Relaxed surfaces of WBe3N4 (P-43m)

Miller indices refer to the conventional cell with roughly a = 4.1 Å. A slab's termination, or an adsorbate's site, needn't be the most stable one. Unless it was free, the lattice is the bulk crystal's, which may come from another functional.

A (111) slab (15 Be, 20 N and 5 W atoms), relaxed in r2SCAN with the first 16 atoms held:
40
Lattice="5.8689 0 0 2.9344 5.0826 0 0 0 26.8003" pbc="T T F"
N 0 0 12.242
N 2.934 0.057 12.162
N 1.516 2.513 12.162
N 4.352 2.513 12.162
Be 1.467 0.847 12.781
Be 4.402 0.847 12.781
Be 2.934 3.388 12.781
W 5.869 3.388 12.781
N 1.418 0.819 14.558
N 4.451 0.819 14.558
N 2.934 3.445 14.558
N 5.869 3.388 14.638
W 2.934 1.694 15.177
Be 5.869 1.694 15.177
Be 4.402 4.236 15.177
Be 7.336 4.236 15.177
N 1.396 0.806 7.463
N 4.473 0.806 7.463
N 2.934 3.47 7.463
W 2.934 1.694 7.895
Be 5.869 1.376 8.036
Be 4.126 4.395 8.036
Be 7.612 4.395 8.036
N 5.869 1.746 9.741
N 4.446 4.21 9.741
N 7.291 4.21 9.741
N 2.934 1.694 9.81
W 0 0 10.404
Be 2.934 0.044 10.353
Be 1.506 2.519 10.353
Be 4.363 2.519 10.353
N 5.869 1.805 16.95
N 4.498 4.18 16.95
N 7.24 4.18 16.95
N 2.934 1.694 17.066
Be 4.49 2.592 17.28
Be 7.248 2.592 17.28
Be 5.869 4.981 17.28
W 0 0 17.646
N 0 0 19.336

A (110) slab (12 Be, 16 N and 4 W atoms), relaxed in r2SCAN:
32
Lattice="4.1499 0 0 0 5.8689 0 0 0 26.5763" pbc="T T F"
N 1.006 5.651 7.309
Be 2.104 4.69 7.688
W 0.03 0.001 8.809
N 3.18 1.523 8.926
N 3.049 4.306 8.884
Be 3.908 2.922 9.14
Be 2.097 1.433 10.315
N 1.052 2.939 10.283
Be 2.06 4.422 10.356
N 1.104 5.855 10.364
Be 0.035 0.005 11.778
N 3.097 1.423 11.828
W 0.026 2.929 11.847
N 3.101 4.44 11.811
N 1.106 5.868 13.216
Be 2.1 1.465 13.291
Be 2.1 4.4 13.286
N 1.106 2.934 13.36
N 3.097 4.358 14.748
W 0.026 5.863 14.729
N 3.101 1.505 14.765
Be 0.035 2.94 14.798
Be 2.06 1.488 16.221
N 1.104 2.92 16.213
N 1.052 0.005 16.293
Be 2.097 4.368 16.262
Be 3.908 5.856 17.437
N 3.049 1.371 17.693
N 3.18 4.457 17.651
W 0.03 2.936 17.767
Be 2.104 1.756 18.888
N 1.006 2.717 19.267

A (100) slab (9 Be, 12 N and 3 W atoms), relaxed in r2SCAN:
24
Lattice="4.1499 0 0 0 4.1499 0 0 0 27.1898" pbc="T T F"
Be 2.075 0 7.843
N 3.039 1.047 8.384
N 1.111 3.103 8.384
W 0 0 9.43
Be 2.075 2.075 9.469
N 1.058 1.081 10.521
N 3.092 3.069 10.521
Be 2.075 0 11.519
Be 0 2.075 11.522
N 3.075 1.07 12.523
N 1.075 3.08 12.523
W 0 0 13.595
Be 2.075 2.075 13.595
N 1.07 1.075 14.667
N 3.08 3.075 14.667
Be 2.075 0 15.668
Be 0 2.075 15.671
N 3.069 1.058 16.669
N 1.081 3.092 16.669
Be 2.075 2.075 17.721
W 0 0 17.76
N 1.047 1.111 18.806
N 3.103 3.039 18.806
Be 0 2.075 19.346

A (211) slab (21 Be, 28 N and 7 W atoms), relaxed in r2SCAN with the first 24 atoms held:
56
Lattice="5.8689 0 0 0 7.1879 0 0 0 25.8377" pbc="T T F"
Be 1.467 0 10.787
Be 4.402 0 10.787
N 1.418 1.777 10.758
N 4.451 1.777 10.758
Be 0 2.396 11.634
W 2.934 2.396 11.634
N 2.934 4.253 11.634
N 0 4.173 11.691
Be 1.467 4.792 12.481
Be 4.402 4.792 12.481
N 1.516 6.569 12.453
N 4.352 6.569 12.453
W 0 0 13.328
Be 2.934 0 13.328
N 0 1.857 13.328
N 2.934 1.777 13.385
N 1.418 4.173 14.147
N 4.451 4.173 14.147
Be 1.467 2.396 14.175
Be 4.402 2.396 14.175
Be 0 4.792 15.022
W 2.934 4.792 15.022
N 2.934 6.649 15.022
N 0 6.569 15.079
N 1.402 6.61 7.301
N 4.467 6.61 7.301
Be 0 0.298 7.666
Be 1.461 5.17 7.788
Be 4.407 5.17 7.788
W 2.934 0.125 8.12
N 0 1.778 8.346
N 2.934 1.906 8.279
Be 1.419 2.381 8.928
Be 4.45 2.381 8.928
N 1.543 4.208 9.005
N 4.326 4.208 9.005
Be 2.934 4.887 9.942
N 2.934 6.615 9.923
W 0 4.77 9.95
N 0 6.547 10.1
Be 1.488 0.057 15.832
Be 4.381 0.057 15.832
N 1.512 1.771 15.82
N 4.357 1.771 15.82
Be 2.934 2.331 16.655
W 0 2.402 16.756
N 2.934 4.21 16.819
N 0 4.32 16.8
Be 1.443 4.932 17.296
Be 4.426 4.932 17.296
N 1.443 6.519 17.665
N 4.426 6.519 17.665
Be 0 0.069 18.04
N 2.934 1.679 18.208
N 0 1.64 18.34
W 2.934 0.024 18.588
